Relaxed structures from a DFT study of a free-standing 1.78 nm thick (110) film of Mo (Im-3m); 8 atomic layers

They can include metastable forms, forms that only their symmetry keeps from distorting, and reference structures, such as a clean host or a free molecule. Many lattices were held, and may come from another functional.

A film (8 Mo atoms), relaxed in PBEsol:
8
Lattice="2.7315 0 0 -0.9105 2.5753 0 0 0 30.6" pbc="T T F"
Mo 0.91 1.288 7.704
Mo 0 0 9.794
Mo 0.91 1.288 12
Mo 0 0 14.202
Mo 0.91 1.288 16.398
Mo 0 0 18.6
Mo 0.91 1.288 20.806
Mo 0 0 22.896

A film (8 Mo atoms), relaxed in r2SCAN:
8
Lattice="2.7315 0 0 -0.9105 2.5753 0 0 0 30.6" pbc="T T F"
Mo 0.91 1.288 7.578
Mo 0 0 9.707
Mo 0.91 1.288 11.951
Mo 0 0 14.184
Mo 0.91 1.288 16.416
Mo 0 0 18.649
Mo 0.91 1.288 20.893
Mo 0 0 23.022
